Relaxed structures from a DFT study of these cases:
- Sb in place of one Al atom in the top plane of the Al(111) surface
- Sb in place of one Al atom 2.4 Å below the Al(111) surface
- Sb in place of one Al atom 4.7 Å below the Al(111) surface

They can include metastable forms, forms that only their symmetry keeps from distorting, and reference structures, such as a clean host or a free molecule. Many lattices were held, and may come from another functional. Learned potentials proposed many of the starting structures, and made any amorphous part.

A slab (41 Al and 1 Sb atoms), relaxed in rev-vdW-DF2 with the first 14 atoms held:
42
Lattice="7.553 0 0 -3.7765 6.5411 0 0 0 25.2" pbc="T T F"
Al 4.316 0.623 5.5
Al -0.54 1.557 5.5
Al 2.158 2.492 5.5
Al 4.856 3.426 5.5
Al 0 4.361 5.5
Al 2.697 5.295 5.5
Al -2.158 6.23 5.5
Al 5.935 0.311 7.831
Al 1.079 1.246 7.831
Al 3.776 2.18 7.831
Al -1.079 3.115 7.831
Al 1.618 4.049 7.831
Al 4.316 4.984 7.831
Al -0.54 5.918 7.831
Al 7.552 0 10.12
Al 2.697 0.936 10.13
Al 5.393 1.868 10.13
Al 0.54 2.805 10.13
Al 3.238 3.737 10.13
Al -1.618 4.671 10.129
Al 1.076 5.606 10.13
Al 4.315 0.616 12.512
Al -0.542 1.567 12.468
Al 2.15 2.495 12.511
Al 4.859 3.431 12.512
Al -0.002 4.36 12.517
Al 2.688 5.289 12.469
Al -2.151 6.226 12.468
Al 5.947 0.296 14.823
Al 1.055 1.239 14.821
Al 3.774 2.18 14.777
Al -1.061 3.088 14.808
Al 1.626 4.081 14.807
Al 4.318 5.004 14.823
Al -0.577 5.912 14.807
Al 2.713 0.949 17.153
Al 5.365 1.876 17.155
Al 0.571 2.847 17.173
Al 3.235 3.709 17.154
Al -1.602 4.616 17.174
Al 1.016 5.612 17.174
Sb 3.771 6.538 17.91

A slab (41 Al and 1 Sb atoms), relaxed in rev-vdW-DF2 with the first 14 atoms held:
42
Lattice="7.553 0 0 -3.7765 6.5411 0 0 0 25.2" pbc="T T F"
Al 4.316 0.623 5.5
Al -0.54 1.557 5.5
Al 2.158 2.492 5.5
Al 4.856 3.426 5.5
Al 0 4.361 5.5
Al 2.697 5.295 5.5
Al -2.158 6.23 5.5
Al 5.935 0.311 7.831
Al 1.079 1.246 7.831
Al 3.776 2.18 7.831
Al -1.079 3.115 7.831
Al 1.618 4.049 7.831
Al 4.316 4.984 7.831
Al -0.54 5.918 7.831
Al 0.007 0.008 10.109
Al 2.704 0.923 10.113
Al 5.396 1.871 10.145
Al 0.537 2.803 10.102
Al 3.239 3.734 10.102
Al -1.629 4.672 10.114
Al 1.082 5.61 10.102
Al 2.183 2.449 12.45
Al 4.341 0.592 12.528
Al -0.523 1.586 12.528
Al 4.824 3.417 12.531
Al -0.043 4.358 12.453
Al 2.724 5.331 12.45
Al -2.156 6.227 12.495
Al 1.051 1.183 14.844
Al 4.39 4.984 14.844
Al -0.572 5.974 14.842
Al 5.964 0.372 14.869
Al 3.821 2.122 14.871
Al -1.143 3.102 14.87
Sb 1.624 4.046 14.916
Al 2.677 0.946 17.222
Al -1.587 4.675 17.219
Al 3.774 6.503 17.221
Al 5.398 1.861 17.271
Al 0.513 2.748 17.395
Al 3.294 3.727 17.397
Al 1.055 5.648 17.396

A slab (41 Al and 1 Sb atoms), relaxed in rev-vdW-DF2 with the first 14 atoms held:
42
Lattice="7.553 0 0 -3.7765 6.5411 0 0 0 25.2" pbc="T T F"
Al 4.316 0.623 5.5
Al -0.54 1.557 5.5
Al 2.158 2.492 5.5
Al 4.856 3.426 5.5
Al 0 4.361 5.5
Al 2.697 5.295 5.5
Al -2.158 6.23 5.5
Al 5.935 0.311 7.831
Al 1.079 1.246 7.831
Al 3.776 2.18 7.831
Al -1.079 3.115 7.831
Al 1.618 4.049 7.831
Al 4.316 4.984 7.831
Al -0.54 5.918 7.831
Al 2.654 0.935 10.088
Al 5.419 1.904 10.089
Al 0.54 2.802 10.119
Al 1.096 5.567 10.088
Al 3.253 3.709 10.151
Al -1.605 4.699 10.152
Al 3.742 6.536 10.152
Al -0.459 1.568 12.545
Al 2.111 2.557 12.547
Al -0.031 4.291 12.548
Sb 4.318 0.625 12.638
Al 4.886 3.496 12.557
Al 2.742 5.237 12.557
Al -2.23 6.223 12.559
Al 1.124 1.257 14.88
Al -1.092 3.069 14.878
Al 1.587 4.084 14.881
Al 4.315 4.984 14.907
Al 6.034 0.301 14.972
Al 3.732 2.273 14.971
Al -0.599 5.835 14.972
Al 0.029 0.006 17.344
Al 2.712 0.942 17.282
Al 5.4 1.868 17.281
Al 0.547 2.811 17.309
Al 3.231 3.763 17.344
Al -1.624 4.658 17.345
Al 1.078 5.619 17.283
